Relaxed crystal structures

Mn3Rh3Si2B (P-62m), relaxed in r2SCAN:
{"group": "P-62m", "cell": {"a": 6.529, "c": 3.064}, "sites": [["Rh", "3f", 0.2484, 0, 0], ["Mn", "3g", 0.6074, 0, 0.5], ["Si", "2c", "1/3", "2/3", 0], ["B", "1b", 0, 0, 0.5]]}

LaMnSiB3 (I4/mmm), relaxed in r2SCAN:
{"group": "I4/mmm", "cell": {"a": 4.167, "c": 18.87}, "sites": [["La", "4e", 0, 0, 0.3977], ["Mn", "4d", 0, 0.5, 0.25], ["Si", "4e", 0, 0, 0.1754], ["B", "4e", 0, 0, 0.067], ["B", "8i", 0.2996, 0, 0]]}

La4Mn3CuSi4B12 (C222), relaxed in r2SCAN:
{"group": "C222", "cell": {"a": 5.884, "b": 18.749, "c": 5.883}, "sites": [["Cu", "2a", 0, 0, 0], ["Mn", "2b", 0, 0.5, 0], ["Mn", "2c", 0.5, 0, 0.5], ["Mn", "2d", 0, 0, 0.5], ["Si", "8l", 0.2467, 0.0735, 0.2481], ["La", "8l", 0.75, 0.147, 0.2507], ["B", "8l", 0.249, 0.1823, 0.2491], ["B", "8l", 0.3996, 0.2499, 0.3997], ["B", "8l", 0.3996, 0.2498, 0.1001]]}

La4Mn3ZnSi4B12 (C222), relaxed in r2SCAN:
{"group": "C222", "cell": {"a": 5.894, "b": 18.845, "c": 5.891}, "sites": [["Zn", "2a", 0, 0, 0], ["Mn", "2b", 0, 0.5, 0], ["Mn", "2c", 0.5, 0, 0.5], ["Mn", "2d", 0, 0, 0.5], ["Si", "8l", 0.2523, 0.0748, 0.2542], ["La", "8l", 0.7502, 0.1484, 0.2501], ["B", "8l", 0.2492, 0.1827, 0.2491], ["B", "8l", 0.3997, 0.2499, 0.3997], ["B", "8l", 0.3999, 0.2499, 0.1003]]}

La4Mn3AlSi4B12 (C222), relaxed in r2SCAN:
{"group": "C222", "cell": {"a": 5.888, "b": 18.896, "c": 5.885}, "sites": [["Al", "2a", 0, 0, 0], ["Mn", "2b", 0, 0.5, 0], ["Mn", "2c", 0.5, 0, 0.5], ["Mn", "2d", 0, 0, 0.5], ["Si", "8l", 0.2545, 0.0751, 0.2554], ["La", "8l", 0.7508, 0.148, 0.2496], ["B", "8l", 0.2486, 0.1831, 0.2489], ["B", "8l", 0.3996, 0.2496, 0.3997], ["B", "8l", 0.3998, 0.2498, 0.1002]]}

Sr2La2Mn3AlSi4B12 (C2), relaxed in r2SCAN:
{"group": "C2", "cell": {"a": 18.921, "b": 5.913, "c": 5.911, "beta": 90.12}, "sites": [["Al", "2a", 0, -0.007, 0], ["Mn", "2a", 0, 0.5022, 0], ["Mn", "2b", 0, 0.5042, 0.5], ["Mn", "2b", 0, -0.003, 0.5], ["Si", "4c", 0.0746, 0.2551, 0.2518], ["Si", "4c", 0.076, 0.7448, 0.744], ["La", "4c", 0.149, 0.7507, 0.2476], ["Sr", "4c", 0.1472, 0.2496, 0.7491], ["B", "4c", 0.183, 0.2478, 0.2486], ["B", "4c", 0.1841, 0.7512, 0.7507], ["B", "4c", 0.2494, 0.399, 0.3992], ["B", "4c", 0.2499, 0.6, 0.6008], ["B", "4c", 0.2494, 0.3993, 0.1006], ["B", "4c", 0.25, 0.6002, 0.8995]]}

Ac4Mn3AlSi4B12 (C222), relaxed in r2SCAN:
{"group": "C222", "cell": {"a": 5.989, "b": 19.131, "c": 5.989}, "sites": [["Al", "2a", 0, 0, 0], ["Mn", "2b", 0, 0.5, 0], ["Mn", "2c", 0.5, 0, 0.5], ["Mn", "2d", 0, 0, 0.5], ["Si", "8l", 0.2535, 0.0743, 0.2545], ["Ac", "8l", 0.7506, 0.1456, 0.2497], ["B", "8l", 0.2487, 0.1837, 0.249], ["B", "8l", 0.3991, 0.2496, 0.3991], ["B", "8l", 0.3992, 0.2498, 0.1008]]}

SrLa3Mn3AlSi4B12 (P1), relaxed in r2SCAN:
{"group": "P1", "cell": {"a": 5.898, "b": 9.901, "c": 5.9, "alpha": 89.95, "beta": 90.03, "gamma": 107.33}, "sites": [["Al", "1a", 0.0025, 0, 0.0005], ["Mn", "1a", 0.4978, 0, 0.0004], ["Mn", "1a", 0.5002, 0.0008, 0.4997], ["Mn", "1a", 0.0013, 0, 0.4992], ["Si", "1a", 0.3303, 0.1511, 0.2554], ["Si", "1a", 0.6703, 0.8505, 0.2548], ["Si", "1a", 0.8209, 0.1498, 0.7458], ["Si", "1a", 0.1798, 0.8497, 0.7437], ["La", "1a", 0.8985, 0.2955, 0.2495], ["La", "1a", 0.1005, 0.7027, 0.249], ["La", "1a", 0.3969, 0.2956, 0.7508], ["Sr", "1a", 0.6036, 0.7057, 0.7502], ["B", "1a", 0.432, 0.3667, 0.2489], ["B", "1a", 0.5681, 0.6335, 0.2489], ["B", "1a", 0.9345, 0.3658, 0.7511], ["B", "1a", 0.0652, 0.6329, 0.7505], ["B", "1a", 0.649, 0.4991, 0.3995], ["B", "1a", 0.3511, 0.501, 0.3995], ["B", "1a", 0.8498, 0.4988, 0.6004], ["B", "1a", 0.1498, 0.5005, 0.6003], ["B", "1a", 0.6496, 0.5, 0.1003], ["B", "1a", 0.3507, 0.5005, 0.1002], ["B", "1a", 0.85, 0.4995, 0.8993], ["B", "1a", 0.1499, 0.5001, 0.8993]]}
